Relaxed structures: R-3m BaNiF6(11-20) on I4/mcm CsN3(110)

4 cells of BaNiF6(11-20) on 3 of CsN3(110), with [1-102] along [1-1-1]; the film is strained by −0.3% and −4.7% in the plane and +2.0% along its normal. The learned potential PET-MAD placed the film on the substrate, for up to three pairs of terminations. DFT then relaxed up to 6 Å on each side of the interface, with the rest of the substrate held and the rest of the film rigid, and the same atoms of each slab alone.

The interface (20 Ba, 24 Cs, 120 F, 72 N and 20 Ni atoms), relaxed in r2SCAN+rVV10:
256
Lattice="6.0835 0 0 -2.5619 18.0699 0 0 0 51.2" pbc="T T F"
Cs 1.317 1.48 6.563
Cs 0.463 7.504 6.563
Cs -0.391 13.527 6.563
N 0.859 4.484 7.354
N 0.005 10.507 7.354
N -0.849 16.53 7.354
N 0.864 4.497 8.53
N 0.01 10.521 8.53
N -0.844 16.544 8.53
N 5.349 0.884 8.692
N 4.356 1.513 8.69
N 3.363 2.141 8.688
N 4.495 6.908 8.692
N 3.503 7.536 8.69
N 2.509 8.165 8.688
N 3.641 12.931 8.692
N 2.649 13.56 8.69
N 1.655 14.188 8.688
N 0.869 4.51 9.708
N 0.015 10.533 9.708
N -0.839 16.556 9.708
Cs 3.912 4.522 10.856
Cs 3.058 10.545 10.856
Cs 2.204 16.568 10.856
Cs 1.304 1.509 11.036
Cs 0.45 7.532 11.036
Cs -0.403 13.556 11.036
N 4.349 1.506 12.082
N 3.495 7.529 12.082
N 2.641 13.552 12.082
N 4.349 1.506 13.266
N 1.774 3.741 13.266
N 0.88 4.518 13.266
N -0.013 5.294 13.266
N 3.495 7.529 13.266
N 0.92 9.765 13.266
N 0.027 10.541 13.266
N -0.867 11.317 13.266
N 2.641 13.552 13.266
N 0.066 15.788 13.266
N -0.827 16.564 13.266
N -1.721 17.34 13.266
N 4.349 1.506 14.449
N 3.495 7.529 14.449
N 2.641 13.552 14.449
Cs 1.307 1.506 15.562
Cs 3.922 4.518 15.562
Cs 0.453 7.529 15.562
Cs 3.068 10.541 15.562
Cs -0.4 13.552 15.562
Cs 2.214 16.564 15.562
N 0.88 4.518 16.675
N 0.027 10.541 16.675
N -0.827 16.564 16.675
N 5.243 0.73 17.859
N 4.349 1.506 17.859
N 3.455 2.282 17.859
N 0.88 4.518 17.859
N 4.389 6.753 17.859
N 3.495 7.529 17.859
N 2.601 8.305 17.859
N 0.027 10.541 17.859
N 3.535 12.776 17.859
N 2.641 13.552 17.859
N 1.747 14.329 17.859
N -0.827 16.564 17.859
N 0.88 4.518 19.043
N 0.027 10.541 19.043
N -0.827 16.564 19.043
Cs 3.912 4.536 20.053
Cs 3.079 10.563 20.128
Cs 2.177 16.535 20.163
Cs 1.332 1.443 20.334
Cs 0.454 7.554 20.339
Cs -0.433 13.556 20.382
N 4.425 1.565 21.113
N 3.509 7.552 21.211
N 2.608 13.54 21.425
N 4.083 1.367 22.231
N 1.814 3.909 22.294
N 0.815 4.529 22.342
N -0.079 16.091 22.335
N -0.184 5.149 22.387
N 3.355 7.363 22.374
N -0.882 11.075 22.397
N 1.163 9.914 22.526
N 0.143 10.498 22.463
N -1.111 16.635 22.507
N 2.492 13.429 22.603
N -2.137 17.184 22.674
N 3.719 1.171 23.324
N 3.194 7.175 23.515
N 2.373 13.318 23.759
Cs 3.848 4.153 24.62
Cs 3.406 10.239 24.86
Cs 1.507 16.615 24.987
F 3.681 1.191 26.893
F 4.579 5.693 26.944
F 0.171 14.707 26.883
F -0.602 10.168 26.956
F -1.447 12.549 27.21
F -0.604 17.108 27.174
F 2.851 3.585 27.259
F 3.748 8.095 27.253
F 1.351 1.809 27.939
F 2.23 6.323 27.928
F 3.108 10.808 27.916
F -2.119 15.375 27.958
Ni -0.366 15.714 28.248
Ni 3.088 2.154 28.279
Ni 3.958 6.68 28.297
Ni -1.233 11.178 28.298
Ba 2.266 13.469 28.548
F 1.386 16.094 28.458
F 4.818 2.536 28.575
Ba 0.518 4.454 28.615
F -0.407 7.047 28.636
Ba 1.37 8.946 28.61
F 0.489 11.56 28.626
Ba 3.182 18.015 28.621
F 3.267 0.737 29.34
F -0.166 14.322 29.346
F 4.115 5.264 29.372
F -1.077 9.785 29.405
F 2.564 3.104 29.704
F 3.416 7.641 29.705
F 4.296 12.175 29.677
F -0.844 16.7 29.666
F 0.545 1.135 30.77
F 1.422 5.659 30.767
F 2.295 10.176 30.763
F 3.159 14.687 30.754
F -0.196 3.564 30.967
F 0.686 8.086 30.976
F 1.567 12.6 30.961
F 2.423 17.109 30.953
F 4.405 1.831 31.851
F -0.799 6.352 31.853
F 0.08 10.873 31.855
F 0.951 15.384 31.865
Ni 0.039 2.217 32.106
Ba 3.509 4.469 32.097
Ni 0.919 6.735 32.108
Ba 4.385 8.989 32.097
Ni 1.797 11.254 32.103
Ba -0.821 13.504 32.079
Ni 2.67 15.765 32.1
Ba 0.066 18.02 32.101
F 1.755 2.588 32.315
F 2.635 7.103 32.316
F 3.513 11.621 32.309
F -1.696 16.139 32.288
F 0.282 0.917 33.286
F 1.163 5.435 33.286
F 2.043 9.952 33.286
F 2.924 14.47 33.286
F -0.455 3.312 33.401
F 0.425 7.829 33.401
F 1.305 12.347 33.401
F 2.186 16.864 33.401
F 3.439 1.067 34.476
F 4.319 5.585 34.476
F -0.884 10.102 34.476
F -0.004 14.62 34.476
F 2.709 3.467 34.59
F 3.589 7.985 34.59
F -1.614 12.502 34.59
F -0.733 17.02 34.59
F 1.305 1.793 35.679
F 2.185 6.311 35.679
F 3.066 10.828 35.679
F -2.138 15.345 35.679
Ni 3.016 2.191 35.786
Ba 0.415 4.45 35.783
Ni 3.896 6.708 35.786
Ba 1.295 8.967 35.783
Ni -1.307 11.226 35.786
Ba 2.176 13.485 35.783
Ni -0.426 15.743 35.786
Ba 3.056 18.002 35.783
F 4.726 2.589 35.894
F -0.477 7.107 35.894
F 0.404 11.624 35.894
F 1.284 16.142 35.894
F 3.324 0.917 36.982
F 4.204 5.435 36.982
F -0.999 9.952 36.982
F -0.118 14.47 36.982
F 2.586 3.312 37.096
F 3.467 7.829 37.096
F -1.736 12.347 37.096
F -0.856 16.864 37.096
F 0.397 1.067 38.172
F 1.277 5.585 38.172
F 2.158 10.102 38.172
F 3.038 14.62 38.172
F -0.333 3.467 38.286
F 0.548 7.985 38.286
F 1.428 12.502 38.286
F 2.308 17.02 38.286
F 4.271 1.798 39.234
F 5.151 6.315 39.234
F -0.052 10.833 39.234
F 0.829 15.35 39.234
Ni -0.104 2.158 39.469
Ba 3.396 4.423 39.523
Ni 0.777 6.675 39.469
Ba 4.276 8.941 39.523
Ni 1.657 11.192 39.469
Ba -0.927 13.458 39.523
Ni 2.538 15.71 39.469
Ba -0.046 17.976 39.523
F 1.606 2.532 39.734
F 2.486 7.049 39.734
F 3.367 11.567 39.734
F -1.836 16.084 39.734
F 0.093 0.796 40.59
F 0.974 5.313 40.59
F 1.854 9.831 40.59
F 2.735 14.348 40.59
F 5.485 3.216 40.815
F 0.282 7.734 40.815
F 1.163 12.251 40.815
F 2.043 16.768 40.815
F 3.482 1.268 41.809
F 4.363 5.785 41.809
F -0.84 10.303 41.809
F 0.04 14.82 41.809
F 2.766 3.655 42.144
F 3.647 8.172 42.144
F -1.557 12.69 42.144
F -0.676 17.207 42.144
F 1.219 1.863 42.868
F 2.099 6.38 42.868
F 2.98 10.898 42.868
F 3.86 15.415 42.868
Ba 0.299 4.471 43.076
Ba 1.18 8.988 43.076
Ba 2.06 13.505 43.076
Ba 2.941 18.023 43.076
Ni 2.92 2.228 43.222
Ni 3.801 6.746 43.222
Ni -1.402 11.263 43.222
Ni -0.522 15.781 43.222
F 4.633 2.573 43.6
F -0.571 7.09 43.6
F 0.31 11.608 43.6
F 1.19 16.125 43.6
F 3.094 0.809 44.242
F 3.974 5.327 44.242
F -1.229 9.844 44.242
F -0.349 14.362 44.242
F 2.324 3.194 44.571
F 3.204 7.712 44.571
F 4.085 12.229 44.571
F -1.118 16.747 44.571

The slab of I4/mcm CsN3(110) alone (24 Cs and 72 N atoms), relaxed in r2SCAN+rVV10:
96
Lattice="6.0835 0 0 -2.5619 18.0699 0 0 0 32" pbc="T T F"
Cs 1.317 1.48 6.999
Cs 0.463 7.504 6.999
Cs -0.391 13.527 6.999
N 0.859 4.484 7.79
N 0.005 10.507 7.79
N -0.849 16.53 7.79
N 0.864 4.497 8.966
N 0.01 10.521 8.966
N -0.844 16.544 8.966
N 5.349 0.884 9.128
N 4.356 1.513 9.126
N 3.363 2.141 9.124
N 4.495 6.908 9.128
N 3.503 7.536 9.126
N 2.509 8.165 9.124
N 3.641 12.931 9.128
N 2.649 13.56 9.126
N 1.655 14.188 9.124
N 0.869 4.51 10.144
N 0.015 10.533 10.144
N -0.839 16.556 10.144
Cs 3.912 4.522 11.292
Cs 3.058 10.545 11.292
Cs 2.204 16.568 11.292
Cs 1.304 1.509 11.472
Cs 0.45 7.532 11.472
Cs -0.403 13.556 11.472
N 4.349 1.506 12.518
N 3.495 7.529 12.518
N 2.641 13.552 12.518
N 4.349 1.506 13.701
N 1.774 3.741 13.701
N 0.88 4.518 13.701
N -0.013 5.294 13.701
N 3.495 7.529 13.701
N 0.92 9.765 13.701
N 0.027 10.541 13.701
N -0.867 11.317 13.701
N 2.641 13.552 13.701
N 0.066 15.788 13.701
N -0.827 16.564 13.701
N -1.721 17.34 13.701
N 4.349 1.506 14.885
N 3.495 7.529 14.885
N 2.641 13.552 14.885
Cs 1.307 1.506 15.998
Cs 3.922 4.518 15.998
Cs 0.453 7.529 15.998
Cs 3.068 10.541 15.998
Cs -0.4 13.552 15.998
Cs 2.214 16.564 15.998
N 0.88 4.518 17.111
N 0.027 10.541 17.111
N -0.827 16.564 17.111
N 5.243 0.73 18.295
N 4.349 1.506 18.295
N 3.455 2.282 18.295
N 0.88 4.518 18.295
N 4.389 6.753 18.295
N 3.495 7.529 18.295
N 2.601 8.305 18.295
N 0.027 10.541 18.295
N 3.535 12.776 18.295
N 2.641 13.552 18.295
N 1.747 14.329 18.295
N -0.827 16.564 18.295
N 0.88 4.518 19.479
N 0.027 10.541 19.479
N -0.827 16.564 19.479
Cs 3.921 4.517 20.502
Cs 3.067 10.54 20.502
Cs 2.213 16.564 20.502
Cs 1.304 1.505 20.723
Cs 0.45 7.528 20.723
Cs -0.404 13.551 20.723
N 4.345 1.501 21.875
N 3.491 7.524 21.875
N 2.637 13.547 21.875
N 1.878 3.896 22.84
N 0.877 4.516 22.844
N -0.123 5.136 22.847
N 1.024 9.919 22.84
N 0.024 10.539 22.844
N -0.977 11.159 22.847
N 0.17 15.943 22.84
N -0.83 16.563 22.843
N -1.831 17.183 22.847
N 4.34 1.492 23.054
N 3.486 7.515 23.054
N 2.632 13.539 23.054
N 4.334 1.484 24.232
N 3.48 7.507 24.232
N 2.626 13.531 24.232
Cs 3.919 4.497 24.907
Cs 3.065 10.52 24.907
Cs 2.211 16.544 24.907

The strained slab of R-3m BaNiF6(11-20) alone (20 Ba, 120 F and 20 Ni atoms), relaxed in r2SCAN+rVV10:
160
Lattice="6.0835 0 0 -2.5619 18.0699 0 0 0 30.72" pbc="T T F"
F 3.71 1.194 6.614
F 4.59 5.711 6.615
F -0.613 10.229 6.614
F 0.268 14.747 6.614
F 2.93 3.576 6.938
F 3.811 8.093 6.937
F -1.392 12.61 6.937
F -0.512 17.128 6.937
F 1.395 1.81 7.579
F 2.275 6.327 7.579
F 3.155 10.845 7.579
F -2.048 15.363 7.579
Ni 3.104 2.159 7.955
Ni 3.985 6.676 7.955
Ni -1.218 11.194 7.955
Ni -0.338 15.711 7.955
Ba 0.517 4.434 8.074
Ba 1.397 8.952 8.073
Ba 2.278 13.469 8.074
Ba 3.158 17.986 8.073
F 4.804 2.522 8.315
F -0.399 7.039 8.315
F 0.481 11.557 8.314
F 1.362 16.074 8.315
F 3.263 0.732 9.025
F 4.143 5.249 9.025
F -1.06 9.766 9.025
F -0.179 14.284 9.025
F 2.53 3.123 9.354
F 3.41 7.64 9.354
F 4.29 12.158 9.354
F -0.913 16.675 9.354
F 0.533 1.156 10.346
F 1.414 5.674 10.346
F 2.294 10.191 10.346
F 3.175 14.708 10.346
F -0.154 3.578 10.556
F 0.727 8.095 10.556
F 1.607 12.613 10.556
F 2.488 17.13 10.557
F 4.424 1.851 11.425
F -0.779 6.368 11.426
F 0.102 10.885 11.426
F 0.982 15.403 11.426
Ba 3.514 4.473 11.625
Ba 4.395 8.991 11.624
Ba -0.808 13.508 11.625
Ba 0.072 18.026 11.624
Ni 0.048 2.225 11.681
Ni 0.929 6.743 11.681
Ni 1.809 11.26 11.681
Ni 2.69 15.778 11.681
F 1.753 2.585 11.914
F 2.633 7.102 11.914
F 3.514 11.62 11.914
F -1.69 16.137 11.914
F 0.284 0.92 12.86
F 1.164 5.437 12.86
F 2.045 9.955 12.86
F 2.925 14.472 12.86
F -0.454 3.314 12.975
F 0.427 7.832 12.975
F 1.307 12.349 12.975
F 2.188 16.867 12.975
F 3.44 1.07 14.05
F 4.321 5.587 14.05
F -0.882 10.105 14.05
F -0.002 14.622 14.05
F 2.711 3.47 14.164
F 3.591 7.987 14.164
F -1.612 12.505 14.164
F -0.732 17.022 14.164
F 1.306 1.796 15.253
F 2.187 6.313 15.253
F 3.067 10.831 15.253
F -2.136 15.348 15.253
Ni 3.017 2.193 15.36
Ba 0.416 4.452 15.357
Ni 3.898 6.711 15.36
Ba 1.297 8.97 15.357
Ni -1.305 11.228 15.36
Ba 2.177 13.487 15.357
Ni -0.425 15.746 15.36
Ba 3.058 18.005 15.357
F 4.728 2.592 15.468
F -0.475 7.109 15.468
F 0.405 11.627 15.468
F 1.286 16.144 15.468
F 3.326 0.92 16.556
F 4.206 5.437 16.556
F -0.997 9.955 16.556
F -0.117 14.472 16.556
F 2.588 3.314 16.67
F 3.468 7.832 16.67
F -1.735 12.349 16.67
F -0.854 16.867 16.67
F 0.398 1.07 17.746
F 1.279 5.587 17.746
F 2.159 10.105 17.746
F 3.04 14.622 17.746
F -0.331 3.47 17.86
F 0.549 7.987 17.86
F 1.43 12.505 17.86
F 2.31 17.022 17.86
F 4.272 1.8 18.808
F 5.153 6.318 18.808
F -0.05 10.835 18.808
F 0.83 15.353 18.808
Ni -0.102 2.16 19.043
Ni 0.778 6.678 19.043
Ni 1.659 11.195 19.043
Ni 2.539 15.713 19.043
Ba 3.398 4.426 19.097
Ba 4.278 8.943 19.097
Ba -0.925 13.461 19.097
Ba -0.045 17.978 19.097
F 1.608 2.534 19.308
F 2.488 7.052 19.308
F 3.368 11.569 19.308
F -1.835 16.087 19.308
F 0.095 0.798 20.164
F 0.975 5.316 20.164
F 1.856 9.833 20.164
F 2.736 14.351 20.164
F 5.487 3.219 20.389
F 0.284 7.736 20.389
F 1.164 12.254 20.389
F 2.045 16.771 20.389
F 3.484 1.27 21.383
F 4.364 5.788 21.383
F -0.839 10.305 21.383
F 0.042 14.823 21.383
F 2.768 3.658 21.718
F 3.648 8.175 21.718
F -1.555 12.692 21.718
F -0.674 17.21 21.718
F 1.22 1.866 22.442
F 2.101 6.383 22.442
F 2.981 10.901 22.442
F 3.862 15.418 22.442
Ba 0.301 4.473 22.65
Ba 1.181 8.991 22.65
Ba 2.062 13.508 22.65
Ba 2.942 18.026 22.65
Ni 2.922 2.231 22.797
Ni 3.802 6.748 22.797
Ni -1.401 11.266 22.797
Ni -0.52 15.783 22.797
F 4.634 2.576 23.174
F -0.569 7.093 23.174
F 0.311 11.611 23.174
F 1.192 16.128 23.174
F 3.095 0.812 23.816
F 3.976 5.33 23.816
F -1.227 9.847 23.816
F -0.347 14.364 23.816
F 2.325 3.197 24.145
F 3.206 7.714 24.145
F 4.086 12.232 24.145
F -1.117 16.749 24.145
